Relaxed structures from a DFT study of the reaction O-H* + SnMe(NMe2)3 → O-SnMe(NMe2)2* + HNMe2 (first ligand exchange) on hydroxylated β-Ga2O3(010), with 5.8 terminal OH and 5.8 bridging OH per nm²

They can include metastable forms and reference structures, such as a clean host or a free molecule. Learned potentials proposed many of the starting structures, and made any amorphous part.

A molecule (C7H21N3Sn), relaxed in r2SCAN+rVV10:
32
C7H21N3Sn
Sn -0.565 -0.132 -0.123
C -2.523 -0.562 -0.882
H -2.548 -0.441 -1.964
H -3.242 0.119 -0.43
H -2.791 -1.586 -0.631
C 2.129 -1.426 -0.465
N 0.734 -1.531 -0.841
C 0.564 -2.041 -2.184
H 2.715 -0.785 -1.144
H 2.22 -1.022 0.545
H 2.601 -2.419 -0.473
H -0.495 -2.107 -2.442
H 0.983 -3.053 -2.263
H 1.063 -1.426 -2.952
C 1.141 2.343 -0.036
N -0.154 1.84 -0.448
C -0.628 2.473 -1.659
H 1.474 1.834 0.871
H 1.079 3.417 0.185
H 1.92 2.215 -0.806
H -1.604 2.076 -1.948
H -0.749 3.554 -1.502
H 0.056 2.348 -2.516
C -0.069 -1.561 2.485
N -0.162 -0.259 1.859
C -0.666 0.758 2.757
H 0.289 -2.303 1.769
H 0.642 -1.53 3.322
H -1.031 -1.913 2.893
H -0.745 1.717 2.241
H -1.656 0.511 3.176
H 0.018 0.888 3.607

A slab (C7Ga48H53N3O88Sn), relaxed in r2SCAN+rVV10 with the first 64 atoms held:
200
Lattice="11.595 0 0 -2.9132 11.8541 0 0 0 30" pbc="T T F"
H 0.086 2.013 6
H 5.876 2.017 6.003
H 3.481 5.823 6.08
H 9.279 5.826 6.08
H 0.776 6.104 6.14
H 6.575 6.106 6.142
H 3.143 9.469 6.338
H 8.938 9.467 6.337
O 2.661 6.245 6.365
O 8.458 6.245 6.366
O -0.102 5.953 6.536
O 5.697 5.956 6.537
O 2.764 10.25 6.752
O 8.56 10.249 6.75
O -0.211 1.915 6.909
O 5.583 1.913 6.912
H -0.789 7.461 7.335
H 5.008 7.463 7.335
H 4.661 0.448 7.402
H 10.461 0.448 7.402
H -1.98 11.414 7.382
H 3.818 11.414 7.382
H 4.384 3.201 7.571
H 10.173 3.206 7.567
Ga 0.117 4.928 8.009
Ga 5.914 4.929 8.009
Ga 2.827 6.977 7.999
Ga 8.624 6.977 8
O 1.466 0.061 8.066
O 7.263 0.061 8.067
O -1.32 7.886 8.054
O 4.477 7.888 8.054
O 1.3 11.826 8.139
O 7.098 11.827 8.137
O 1.547 3.789 8.156
O 7.344 3.789 8.156
O 4.306 3.982 8.152
O 10.102 3.982 8.155
O 1.374 8.075 8.207
O 7.172 8.075 8.207
Ga 1.709 9.922 8.244
Ga 7.506 9.922 8.243
Ga 1.116 1.959 8.26
Ga 6.912 1.959 8.261
Ga 2.921 4.041 9.534
Ga 8.717 4.042 9.535
Ga 4.236 1.048 9.645
Ga 10.034 1.049 9.644
O 2.686 2.036 9.598
O 8.483 2.036 9.598
O 0.06 5.902 9.586
O 5.857 5.903 9.587
O 2.857 5.961 9.554
O 8.654 5.961 9.555
Ga -0.029 7.827 9.558
Ga 5.768 7.827 9.558
O 0.17 9.835 9.603
O 5.967 9.835 9.604
Ga -1.381 10.825 9.586
Ga 4.416 10.825 9.586
O 2.834 9.941 9.747
O 8.632 9.941 9.747
O 0.026 1.931 9.768
O 5.823 1.93 9.769
O 4.151 3.979 11.045
O 9.947 3.976 11.05
O -1.292 7.885 11.041
O 4.51 7.882 11.038
O 7.336 3.841 11.138
O 1.541 3.851 11.13
Ga -0.037 4.841 11.071
Ga 5.763 4.839 11.074
Ga 2.898 7.012 11.061
Ga 8.702 6.997 11.077
O 1.33 8.023 11.139
O 7.132 8.007 11.139
O 10.071 0.043 11.184
O 4.279 0.053 11.195
Ga 1.329 1.872 11.216
Ga 7.12 1.87 11.232
Ga 1.545 9.997 11.221
Ga 7.348 9.988 11.21
O -1.403 11.818 11.152
O 4.393 11.817 11.153
Ga 8.782 4.031 12.567
Ga 2.983 4.056 12.557
O 0.034 5.91 12.569
O 5.855 5.883 12.586
O 8.618 5.95 12.593
O 2.811 5.974 12.575
Ga -0.128 7.833 12.57
Ga 5.684 7.801 12.56
O 5.896 9.794 12.648
Ga 4.345 1.057 12.747
Ga 10.15 1.06 12.724
O 0.17 1.921 12.737
O 2.775 2.061 12.651
O 8.571 2.051 12.666
O 0.09 9.819 12.652
O 8.509 9.936 12.74
Ga -1.481 10.819 12.707
Ga 4.324 10.8 12.692
O 5.963 1.922 12.771
O 2.698 9.956 12.762
O 4.274 4.007 14.002
O 10.081 3.992 14.016
O -1.426 7.853 14.019
O 4.399 7.854 13.995
O 1.621 3.929 14.148
Ga 0.062 4.902 14.088
Ga 5.875 4.862 14.111
Ga 8.6 6.941 14.14
Ga 2.791 7.009 14.097
O 1.22 7.966 14.144
O 10.073 0.016 14.243
Ga 1.426 1.91 14.241
O 7.446 3.892 14.178
O 7.047 7.929 14.161
Ga 7.257 9.936 14.228
O 4.376 11.817 14.241
O 4.29 0.058 14.303
Ga 7.19 1.893 14.287
Ga 1.444 9.98 14.273
O -1.432 11.838 14.254
Ga 8.99 3.979 15.528
Ga 3.156 4.052 15.5
Ga 5.498 7.814 15.521
Ga -0.314 7.857 15.531
O 0.039 1.987 15.629
O 2.783 2.197 15.599
O 5.888 5.918 15.63
O 0.073 5.956 15.613
O 2.786 5.96 15.622
O 0.044 9.704 15.593
O 5.879 9.667 15.616
O 5.877 2.033 15.745
O 8.58 2.122 15.671
O 8.646 5.876 15.68
O 2.813 9.797 15.691
O 8.568 9.881 15.724
Ga 4.405 10.739 15.729
Ga 10.053 1.022 15.788
Ga 4.258 1.137 15.821
Ga -1.393 10.819 15.796
H -0.04 2.767 16.211
H 5.355 5.432 16.321
H -0.381 5.474 16.343
H 3.35 6.452 16.297
H 9.168 6.389 16.366
H 8.036 10.288 16.446
H 6.129 2.184 16.733
H 2.569 9.711 16.663
O 10.318 4.026 16.873
O 4.323 4.22 16.927
O -1.38 7.528 17.016
O 4.397 7.512 16.975
H 7.423 0.781 17.083
O 10.335 0.012 17.264
H 3.946 8.286 17.343
O 4.481 11.689 17.29
O 4.287 0.26 17.409
H -1.767 8.307 17.425
O -1.247 11.547 17.439
H 0.84 0.11 17.715
H 3.355 0.093 17.677
H 3.924 4.557 17.733
H 6.591 11.645 17.706
H 10.013 3.965 17.782
H 0.627 9.878 17.998
H 1.178 8.224 18.28
H 8.446 1.785 18.462
N 6.323 2.007 18.504
N 2.679 9.689 18.511
H 7.847 3.453 18.567
C 1.275 9.267 18.619
C 7.672 2.417 18.902
H 4.367 2.624 18.998
H 5.58 3.922 18.99
H 5.877 10.546 19.13
Sn 2.943 11.781 19.087
C 5.401 2.871 19.243
H 3.207 7.785 19.264
H 4.496 8.988 19.38
C 3.421 8.842 19.463
H 0.899 9.296 19.651
H 9.503 0.052 20.026
H 7.82 2.401 19.99
H 0.347 11.825 19.979
C 5.854 11.081 20.083
H 5.534 2.775 20.332
N 4.526 11.523 20.398
C 4.211 0.091 20.498
H 3.138 9.046 20.505
H 6.232 10.38 20.846
H 4.208 1.045 21.021
H 1.4 11.145 21.233
C 7.382 0.261 21.71
H 8.078 1.113 21.827
H 6.379 0.626 21.938
H 4.737 11.387 22.493

A slab (C7Ga48H53N3O88Sn), relaxed in r2SCAN+rVV10 with the first 64 atoms held:
200
Lattice="11.595 0 0 -2.9132 11.8541 0 0 0 30" pbc="T T F"
H 0.086 2.013 6
H 5.876 2.017 6.003
H 3.481 5.823 6.08
H 9.279 5.826 6.08
H 0.776 6.104 6.14
H 6.575 6.106 6.142
H 3.143 9.469 6.338
H 8.938 9.467 6.337
O 2.661 6.245 6.365
O 8.458 6.245 6.366
O -0.102 5.953 6.536
O 5.697 5.956 6.537
O 2.764 10.25 6.752
O 8.56 10.249 6.75
O -0.211 1.915 6.909
O 5.583 1.913 6.912
H -0.789 7.461 7.335
H 5.008 7.463 7.335
H 4.661 0.448 7.402
H 10.461 0.448 7.402
H -1.98 11.414 7.382
H 3.818 11.414 7.382
H 4.384 3.201 7.571
H 10.173 3.206 7.567
Ga 0.117 4.928 8.009
Ga 5.914 4.929 8.009
Ga 2.827 6.977 7.999
Ga 8.624 6.977 8
O 1.466 0.061 8.066
O 7.263 0.061 8.067
O -1.32 7.886 8.054
O 4.477 7.888 8.054
O 1.3 11.826 8.139
O 7.098 11.827 8.137
O 1.547 3.789 8.156
O 7.344 3.789 8.156
O 4.306 3.982 8.152
O 10.102 3.982 8.155
O 1.374 8.075 8.207
O 7.172 8.075 8.207
Ga 1.709 9.922 8.244
Ga 7.506 9.922 8.243
Ga 1.116 1.959 8.26
Ga 6.912 1.959 8.261
Ga 2.921 4.041 9.534
Ga 8.717 4.042 9.535
Ga 4.236 1.048 9.645
Ga 10.034 1.049 9.644
O 2.686 2.036 9.598
O 8.483 2.036 9.598
O 0.06 5.902 9.586
O 5.857 5.903 9.587
O 2.857 5.961 9.554
O 8.654 5.961 9.555
Ga -0.029 7.827 9.558
Ga 5.768 7.827 9.558
O 0.17 9.835 9.603
O 5.967 9.835 9.604
Ga -1.381 10.825 9.586
Ga 4.416 10.825 9.586
O 2.834 9.941 9.747
O 8.632 9.941 9.747
O 0.026 1.931 9.768
O 5.823 1.93 9.769
O 4.15 3.973 11.042
O 9.947 3.982 11.05
O -1.293 7.879 11.042
O 4.502 7.888 11.031
O 1.54 3.844 11.131
O 7.338 3.846 11.136
Ga -0.034 4.84 11.072
Ga 5.759 4.834 11.066
Ga 2.896 7.008 11.063
Ga 8.694 7.001 11.075
O 1.329 8.018 11.141
O 7.129 8.017 11.137
O 4.276 0.048 11.19
O 10.072 0.05 11.189
Ga 1.328 1.867 11.22
Ga 7.126 1.868 11.224
Ga 1.55 9.994 11.216
Ga 7.348 9.996 11.212
O -1.402 11.812 11.157
O 4.395 11.813 11.16
Ga 5.671 7.824 12.548
Ga 2.983 4.036 12.559
Ga 8.783 4.041 12.565
O 0.049 5.903 12.576
O 5.847 5.909 12.559
O 2.811 5.954 12.57
O 8.611 5.959 12.594
Ga -0.131 7.82 12.57
O 5.888 9.804 12.649
Ga 4.354 1.058 12.74
Ga 10.149 1.066 12.733
O 0.173 1.918 12.744
O 2.777 2.052 12.658
O 8.573 2.062 12.664
O 0.09 9.801 12.653
O 8.505 9.943 12.747
Ga -1.477 10.816 12.716
Ga 4.319 10.819 12.721
O 5.971 1.915 12.75
O 2.706 9.946 12.754
O 4.298 4.009 13.979
O 10.087 4.013 14.009
O -1.415 7.843 14.029
O 4.371 7.848 13.991
Ga 0.087 4.889 14.094
Ga 5.879 4.904 14.082
Ga 2.79 6.948 14.107
Ga 8.597 6.954 14.141
O 1.638 3.903 14.161
O 7.431 3.915 14.175
O 1.245 7.946 14.165
O 7.043 7.945 14.154
Ga 1.442 9.955 14.24
Ga 7.243 9.961 14.231
O 4.272 0.028 14.266
O 10.06 0.033 14.255
Ga 1.417 1.9 14.258
Ga 7.195 1.905 14.274
O -1.434 11.828 14.269
O 4.358 11.832 14.278
Ga 3.243 3.988 15.523
Ga 9.003 3.998 15.521
Ga -0.299 7.845 15.544
Ga 5.494 7.842 15.488
O 0.027 1.969 15.645
O 2.792 2.165 15.632
O 8.579 2.167 15.639
O 0.098 5.948 15.622
O 2.831 5.872 15.634
O 5.899 5.967 15.614
O 0.041 9.69 15.591
O 5.834 9.685 15.579
O 5.816 1.984 15.669
O 8.643 5.891 15.686
O 8.535 9.891 15.745
Ga 4.216 1.027 15.832
Ga 10.011 1.031 15.818
O 2.745 9.887 15.775
Ga -1.405 10.798 15.812
Ga 4.401 10.805 15.819
H -0.024 2.744 16.234
H 5.712 2.791 16.219
H 5.398 5.391 16.269
H -0.36 5.458 16.346
H 3.363 6.388 16.306
H 9.184 6.404 16.361
H 2.207 10.347 16.472
H 8.002 10.306 16.465
O 4.576 4.085 16.82
O 10.322 4.047 16.879
O 4.298 7.608 16.929
O -1.387 7.52 17.021
H 3.672 8.347 16.953
O 1.53 11.819 17.278
O 7.314 11.852 17.284
H -1.802 8.302 17.398
O -1.231 11.52 17.449
O 4.572 11.511 17.466
H 1.666 8.045 17.622
H 0.868 0.097 17.738
H 4.447 4.561 17.717
H 0.656 11.66 17.68
H 6.436 11.716 17.686
H 6.672 0.091 17.752
H 10.02 4.012 17.79
H 6.962 7.599 18.039
H 2.058 6.416 18.204
H 6.218 9.2 18.267
C 1.794 7.423 18.535
H 6.733 5.197 18.708
C 6.499 8.273 18.764
H 0.802 7.375 19.004
H 2.39 10.024 19.112
H 6.025 3.656 19.211
N 4.674 5.275 19.174
C 6.021 4.736 19.399
Sn 4.71 7.36 19.525
N 2.765 7.948 19.459
H 7.207 8.486 19.563
H 3.676 3.547 19.847
C 2.43 9.28 19.924
H 2.739 5.047 19.988
C 3.736 4.615 20.089
H 6.377 4.897 20.427
H 1.444 9.277 20.411
H 3.162 9.621 20.661
H 4.041 4.707 21.14
H 7.02 7.613 21.521
N 4.92 7.509 21.553
H 2.873 7.31 21.929
C 6.194 7.514 22.228
C 3.818 7.349 22.471
H 6.364 6.587 22.802
H 6.271 8.348 22.944
H 3.908 6.427 23.069
H 3.767 8.187 23.185

A slab (C7Ga48H53N3O88Sn), relaxed in r2SCAN+rVV10 with the first 64 atoms held:
200
Lattice="11.595 0 0 -2.9132 11.8541 0 0 0 30" pbc="T T F"
H 0.086 2.013 6
H 5.876 2.017 6.003
H 3.481 5.823 6.08
H 9.279 5.826 6.08
H 0.776 6.104 6.14
H 6.575 6.106 6.142
H 3.143 9.469 6.338
H 8.938 9.467 6.337
O 2.661 6.245 6.365
O 8.458 6.245 6.366
O -0.102 5.953 6.536
O 5.697 5.956 6.537
O 2.764 10.25 6.752
O 8.56 10.249 6.75
O -0.211 1.915 6.909
O 5.583 1.913 6.912
H -0.789 7.461 7.335
H 5.008 7.463 7.335
H 4.661 0.448 7.402
H 10.461 0.448 7.402
H -1.98 11.414 7.382
H 3.818 11.414 7.382
H 4.384 3.201 7.571
H 10.173 3.206 7.567
Ga 0.117 4.928 8.009
Ga 5.914 4.929 8.009
Ga 2.827 6.977 7.999
Ga 8.624 6.977 8
O 1.466 0.061 8.066
O 7.263 0.061 8.067
O -1.32 7.886 8.054
O 4.477 7.888 8.054
O 1.3 11.826 8.139
O 7.098 11.827 8.137
O 1.547 3.789 8.156
O 7.344 3.789 8.156
O 4.306 3.982 8.152
O 10.102 3.982 8.155
O 1.374 8.075 8.207
O 7.172 8.075 8.207
Ga 1.709 9.922 8.244
Ga 7.506 9.922 8.243
Ga 1.116 1.959 8.26
Ga 6.912 1.959 8.261
Ga 2.921 4.041 9.534
Ga 8.717 4.042 9.535
Ga 4.236 1.048 9.645
Ga 10.034 1.049 9.644
O 2.686 2.036 9.598
O 8.483 2.036 9.598
O 0.06 5.902 9.586
O 5.857 5.903 9.587
O 2.857 5.961 9.554
O 8.654 5.961 9.555
Ga -0.029 7.827 9.558
Ga 5.768 7.827 9.558
O 0.17 9.835 9.603
O 5.967 9.835 9.604
Ga -1.381 10.825 9.586
Ga 4.416 10.825 9.586
O 2.834 9.941 9.747
O 8.632 9.941 9.747
O 0.026 1.931 9.768
O 5.823 1.93 9.769
O -1.296 7.883 11.038
O 4.507 7.879 11.042
O 1.542 3.851 11.136
O 7.339 3.851 11.132
O 4.151 3.987 11.052
O 9.946 3.983 11.05
Ga -0.036 4.838 11.069
Ga 5.765 4.845 11.08
Ga 2.896 7.007 11.064
Ga 8.696 6.998 11.076
O 1.327 8.016 11.135
O 7.127 8.009 11.146
O 4.27 0.044 11.184
O 10.074 0.044 11.186
Ga 1.327 1.874 11.22
Ga 7.13 1.871 11.231
Ga 1.546 9.99 11.208
Ga 7.347 9.99 11.214
O -1.406 11.818 11.154
O 4.395 11.813 11.155
Ga 8.777 4.036 12.567
Ga 2.991 4.053 12.569
O 0.043 5.906 12.567
O 5.851 5.891 12.598
O 2.816 5.97 12.583
O 8.611 5.963 12.599
Ga -0.135 7.822 12.564
Ga 5.673 7.806 12.567
O 0.081 9.807 12.645
Ga 4.351 1.057 12.724
Ga 10.144 1.073 12.722
O 0.175 1.921 12.747
O 5.958 1.93 12.742
O 2.779 2.065 12.653
O 8.57 2.061 12.654
O 5.894 9.792 12.661
O 2.701 9.938 12.739
O 8.504 9.927 12.746
Ga -1.489 10.816 12.704
Ga 4.32 10.801 12.7
O 4.279 4.015 14.028
O 10.092 4.006 14.007
O -1.428 7.852 14.022
O 4.397 7.855 14.013
Ga 0.078 4.899 14.086
Ga 5.879 4.87 14.127
Ga 2.794 6.996 14.106
Ga 8.586 6.958 14.143
O 1.219 7.95 14.139
O 10.086 0.022 14.239
Ga 1.444 1.903 14.248
O 1.634 3.922 14.171
O 7.451 3.915 14.169
O 7.031 7.954 14.204
Ga 1.424 9.97 14.221
Ga 7.24 9.953 14.237
O 4.389 11.813 14.241
O 4.265 0.032 14.255
Ga 7.138 1.903 14.31
O -1.435 11.83 14.256
Ga 3.177 4.029 15.534
Ga 8.994 3.99 15.51
Ga -0.308 7.844 15.524
Ga 5.478 7.854 15.546
O 8.619 2.149 15.631
O 2.817 2.173 15.602
O 2.815 5.95 15.642
O 5.877 5.936 15.649
O 0.088 5.951 15.617
O 0.058 9.691 15.595
O 2.812 9.79 15.62
Ga 4.343 1.149 15.749
O 0.067 1.969 15.658
O 5.939 1.977 15.745
O 8.642 5.889 15.683
O 5.841 9.72 15.67
O 8.562 9.882 15.732
Ga 10.052 1.035 15.777
Ga -1.385 10.801 15.785
Ga 4.37 10.804 15.78
H -0.011 2.756 16.227
H -0.382 5.46 16.333
H 3.356 6.467 16.312
H 5.381 5.461 16.357
H 9.177 6.396 16.361
H 8.038 10.315 16.447
H 2.464 9.7 16.526
H 6.763 0.95 16.746
O 10.313 4.045 16.878
O -1.365 7.534 17.027
O 4.39 7.541 17.014
O 4.242 4.179 17.066
O 7.083 0.112 17.222
O 7.41 11.838 17.236
O 4.27 0.199 17.341
H -1.795 8.321 17.376
H 3.967 8.337 17.386
O -1.229 11.501 17.448
H 3.322 0.05 17.586
H 0.887 0.128 17.702
H 3.819 4.733 17.729
H 6.595 11.634 17.706
H 5.364 2.554 17.845
H 10.001 4.076 17.786
H 7.727 2.482 17.912
H 0.864 9.563 17.912
H 1.636 7.985 18.163
H 7.043 3.993 18.559
C 1.56 9.014 18.55
N 2.881 9.65 18.565
N 5.797 2.297 18.736
C 7.135 2.911 18.719
Sn 2.796 11.772 18.992
H 8.795 0.796 19.061
H 3.76 7.922 19.416
H 1.105 8.936 19.549
C 3.681 8.999 19.607
H 4.693 9.407 19.631
H 3.955 2.591 19.708
H 7.622 2.723 19.675
H 5.025 4.012 19.706
H 3.093 0.084 19.831
C 4.988 2.922 19.792
H 6.221 11.104 19.877
C 8.657 0.244 19.987
N 7.266 0.191 20.35
C 1.112 11.77 20.37
H 3.24 9.116 20.61
H 9.237 0.772 20.761
H 5.386 2.629 20.765
H 1.06 10.788 20.842
H 4.134 0.665 21.151
C 4.197 11.527 21.692
H 4.677 10.544 21.838
H 3.145 11.422 21.96
H 7.569 0.358 22.422

A slab (C7Ga48H53N3O88Sn), relaxed in r2SCAN+rVV10 with the first 64 atoms held:
200
Lattice="11.595 0 0 -2.9132 11.8541 0 0 0 30" pbc="T T F"
H 0.086 2.013 6
H 5.876 2.017 6.003
H 3.481 5.823 6.08
H 9.279 5.826 6.08
H 0.776 6.104 6.14
H 6.575 6.106 6.142
H 3.143 9.469 6.338
H 8.938 9.467 6.337
O 2.661 6.245 6.366
O 8.458 6.245 6.366
O -0.102 5.953 6.536
O 5.697 5.956 6.538
O 2.764 10.25 6.752
O 8.56 10.249 6.75
O -0.211 1.915 6.909
O 5.583 1.913 6.912
H -0.789 7.461 7.334
H 5.008 7.463 7.335
H 4.661 0.448 7.402
H 10.461 0.448 7.402
H -1.98 11.414 7.382
H 3.818 11.414 7.382
H 4.384 3.201 7.571
H 10.173 3.206 7.567
Ga 0.117 4.928 8.009
Ga 5.914 4.929 8.009
Ga 2.827 6.977 7.999
Ga 8.624 6.977 8
O 1.466 0.061 8.066
O 7.262 0.062 8.067
O -1.32 7.886 8.054
O 4.476 7.888 8.054
O 1.3 11.826 8.138
O 7.098 11.827 8.137
O 1.547 3.789 8.156
O 7.344 3.789 8.156
O 4.306 3.982 8.152
O 10.102 3.982 8.155
O 1.374 8.075 8.206
O 7.172 8.075 8.206
Ga 1.709 9.922 8.244
Ga 7.506 9.922 8.244
Ga 1.116 1.959 8.26
Ga 6.912 1.959 8.261
Ga 2.921 4.041 9.534
Ga 8.717 4.042 9.535
Ga 4.236 1.048 9.644
Ga 10.034 1.049 9.644
O 2.686 2.036 9.598
O 8.483 2.036 9.598
O 0.06 5.902 9.586
O 5.857 5.903 9.587
O 2.857 5.961 9.554
O 8.654 5.961 9.554
Ga -0.03 7.827 9.558
Ga 5.768 7.827 9.558
O 0.17 9.834 9.603
O 5.967 9.835 9.604
Ga -1.381 10.825 9.586
Ga 4.416 10.825 9.586
O 2.834 9.941 9.747
O 8.632 9.941 9.747
O 0.026 1.931 9.768
O 5.823 1.93 9.769
O 4.15 3.976 11.044
O 9.948 3.976 11.047
O -1.295 7.879 11.04
O 4.503 7.882 11.037
O 1.541 3.847 11.132
O 7.339 3.842 11.136
Ga -0.036 4.838 11.068
Ga 5.762 4.833 11.064
Ga 2.895 7.005 11.071
Ga 8.694 7 11.074
O 1.328 8.017 11.139
O 7.128 8.015 11.138
O 10.075 0.047 11.187
O 4.274 0.051 11.191
Ga 1.33 1.869 11.221
Ga 7.128 1.863 11.224
Ga 1.551 9.996 11.211
Ga 7.346 9.992 11.212
O -1.403 11.814 11.157
O 4.398 11.81 11.162
Ga 2.984 4.044 12.558
Ga 8.784 4.034 12.562
O 0.044 5.903 12.569
O 5.852 5.903 12.558
O 2.809 5.961 12.587
O 8.615 5.954 12.593
Ga -0.129 7.821 12.564
Ga 5.669 7.818 12.56
O 0.086 9.804 12.65
O 5.886 9.799 12.65
Ga 4.353 1.067 12.737
Ga 10.155 1.062 12.732
O 0.176 1.92 12.746
O 2.776 2.061 12.658
O 8.577 2.053 12.665
O 2.703 9.949 12.745
O 8.504 9.938 12.747
Ga -1.482 10.817 12.715
Ga 4.319 10.818 12.727
O 5.977 1.911 12.751
O 4.299 4.012 13.982
O 10.098 4.003 14
O -1.419 7.846 14.023
O 4.375 7.842 14.008
Ga 0.088 4.893 14.086
Ga 5.891 4.892 14.074
Ga 2.788 6.957 14.134
Ga 8.595 6.954 14.134
O 10.067 0.023 14.25
O 1.64 3.911 14.169
O 7.445 3.904 14.172
O 1.233 7.945 14.155
O 7.041 7.938 14.157
Ga 7.238 9.948 14.23
Ga 1.432 9.97 14.223
O 4.254 0.041 14.261
Ga 1.418 1.9 14.262
Ga 7.204 1.881 14.276
O -1.439 11.829 14.269
O 4.364 11.812 14.294
Ga 3.232 4.003 15.512
Ga 9.014 3.985 15.509
Ga 5.475 7.839 15.519
Ga -0.293 7.851 15.525
O 2.791 2.174 15.635
O 8.585 2.159 15.645
O 5.93 5.942 15.607
O 0.106 5.953 15.613
O 0.04 9.697 15.593
O 5.851 9.683 15.588
O 0.028 1.951 15.654
O 5.822 1.979 15.657
O 2.854 5.894 15.671
O 8.672 5.886 15.68
O 2.727 9.879 15.697
O 8.54 9.887 15.748
Ga 4.219 1.029 15.833
Ga 10.01 1.011 15.811
Ga -1.404 10.804 15.812
Ga 4.382 10.751 15.836
H -0.064 2.756 16.2
H 5.715 2.788 16.201
H 5.395 5.408 16.262
H -0.333 5.469 16.349
H 3.391 6.429 16.345
H 9.224 6.391 16.347
H 2.205 10.176 16.469
H 8.001 10.307 16.459
O 4.582 4.067 16.816
O 10.348 4.035 16.861
O 4.303 7.624 16.935
O -1.349 7.53 17.03
O 4.425 0.04 17.328
O 7.284 11.85 17.297
H -1.767 8.325 17.374
O -1.263 11.526 17.455
O 4.527 11.513 17.462
H 7.299 4.862 17.625
H 6.595 0.04 17.732
H 0.828 0.108 17.713
H 10.039 3.841 17.749
H 0.629 11.732 17.706
H 6.394 11.706 17.67
H 4.332 4.263 17.764
H 4.771 7.509 17.799
H 7.432 7.313 17.888
H 6.753 8.936 18.109
C 7.427 4.503 18.647
C 7.013 8.003 18.627
H 7.308 3.42 18.682
H 2.095 5.068 18.829
H 8.413 4.791 19.011
H 3.119 6.499 18.951
N 5.811 7.438 19.237
H 3.008 2.868 19.427
N 4.073 4.678 19.412
C 2.896 5.537 19.416
H 7.802 8.24 19.356
H 4.917 9.291 19.647
Sn 5.931 5.463 19.824
H 4.687 2.732 19.946
C 3.8 3.368 19.997
C 5.209 8.377 20.179
H 2.496 5.716 20.426
H 4.308 7.948 20.625
H 3.48 3.423 21.047
H 5.892 8.663 20.993
H 8.297 4.993 21.676
N 6.207 5.154 21.815
H 4.178 5.453 22.259
C 7.53 5.312 22.385
C 5.159 5.565 22.727
H 7.755 6.349 22.686
H 5.258 6.61 23.062
H 7.633 4.685 23.28
H 5.17 4.933 23.626
